Relaxed structures from a DFT study of the aqueous cleavage of the Ge-F bond of Ge(OH)3-F by H3PO4; 3 further explicit waters

They can include metastable forms and fragments. Learned potentials proposed many of the starting structures.

The reactants' complex (1 F, 1 Ge, 12 H, 10 O and 1 P atoms, singlet), relaxed in B3LYP-D4 in a continuum of water:
25
pbc="F F F"
O -0.185 2.72 0.049
Ge 0.257 1.825 1.496
O 1.937 1.325 1.632
O -0.791 0.427 1.807
F 0.016 2.963 2.809
O 0.225 -2.39 -1.063
P 1.188 -1.953 0.072
O 2.09 -3.244 0.204
O 0.405 -1.888 1.436
O 1.945 -0.694 -0.202
O 0.822 1.15 -1.918
O -1.29 -0.599 -1.967
O -2.887 0.301 0.135
H 0.168 2.247 -0.753
H 2.088 0.564 1.012
H -1.607 0.42 1.233
H -0.433 -1.654 -1.429
H 2.822 -3.172 0.842
H -0.066 -1.012 1.613
H 1.356 0.508 -1.391
H 1.392 1.462 -2.637
H -1.894 -0.283 -1.257
H -0.635 0.128 -2.094
H -3.598 -0.3 0.411
H -3.324 1.15 -0.04

The products' complex (1 F, 1 Ge, 12 H, 10 O and 1 P atoms, singlet), relaxed in B3LYP-D4 in a continuum of water:
25
pbc="F F F"
O -0.559 0.829 -1.715
Ge 1.189 0.581 -1.564
O 2.195 1.865 -2.219
O 1.618 -0.993 -2.215
F 0.291 -2.647 -0.584
O 1.634 0.658 0.185
P 1.084 0.056 1.526
O 2.148 0.441 2.625
O -0.231 0.627 1.926
O 1.133 -1.495 1.423
O -1.414 2.424 0.205
O -1.796 -1.384 -0.934
O -2.529 -0.726 1.41
H -1.423 -0.523 -1.302
H 2.005 2.055 -3.153
H 1.163 -1.713 -1.705
H -0.899 1.519 -1.063
H 3.05 0.103 2.484
H 0.765 -1.982 0.579
H -0.99 3.295 0.238
H -0.985 1.896 0.919
H -0.962 -1.986 -0.798
H -2.145 -1.155 0.017
H -1.709 -0.26 1.712
H -2.634 -1.486 2.003

An intermediate (1 F, 1 Ge, 12 H, 10 O and 1 P atoms, singlet), relaxed in B3LYP-D4 in a continuum of water:
25
pbc="F F F"
O -1.01 1.754 0.904
Ge 0.265 1.567 -0.363
O -0.199 1.147 -2.047
O 2.007 1.661 0.079
F 0.214 3.379 -0.742
O 0.293 -0.315 -0.005
P 0.042 -1.252 1.188
O -0.73 -2.484 0.817
O -0.699 -0.409 2.306
O 1.403 -1.715 1.811
O -1.369 -1.087 -2.95
O -2.283 -2.523 -1.124
O 2.984 0.283 2.202
H -1.182 2.684 1.12
H -0.941 0.505 1.972
H 2.329 2.572 -0.019
H -0.33 1.945 -2.583
H -0.687 -1.571 -3.442
H 2.661 0.864 1.466
H -3.144 -2.159 -0.853
H -0.921 -0.267 -2.604
H -1.636 -2.491 -0.288
H -1.89 -1.902 -1.889
H 2.046 -0.948 2.026
H 2.776 0.763 3.019

An intermediate (1 F, 1 Ge, 12 H, 10 O and 1 P atoms, singlet), relaxed in B3LYP-D4 in a continuum of water:
25
pbc="F F F"
O -2.568 -0.829 -1.163
Ge -0.653 -1.338 -0.86
O -1.315 -2.926 -0.416
O -0.246 -0.713 -2.471
F 1.084 -1.918 -0.644
O -0.527 -0.192 0.538
P -0.16 1.312 0.783
O -1.245 2.277 0.474
O 1.113 1.635 -0.084
O 0.221 1.382 2.3
O 2.936 -0.218 0.254
O -3.001 1.659 -1.433
O 2.264 -0.068 2.922
H -3.183 -1.166 -0.49
H -0.599 -3.53 -0.162
H -2.344 1.995 -0.766
H -2.692 1.983 -2.294
H -1.025 -0.394 -2.954
H 1.882 0.988 0.008
H 2.415 -0.959 -0.129
H 3.793 -0.211 -0.199
H 2.913 0.411 3.461
H -2.77 0.178 -1.297
H 2.682 -0.172 2.035
H 1.023 0.814 2.588
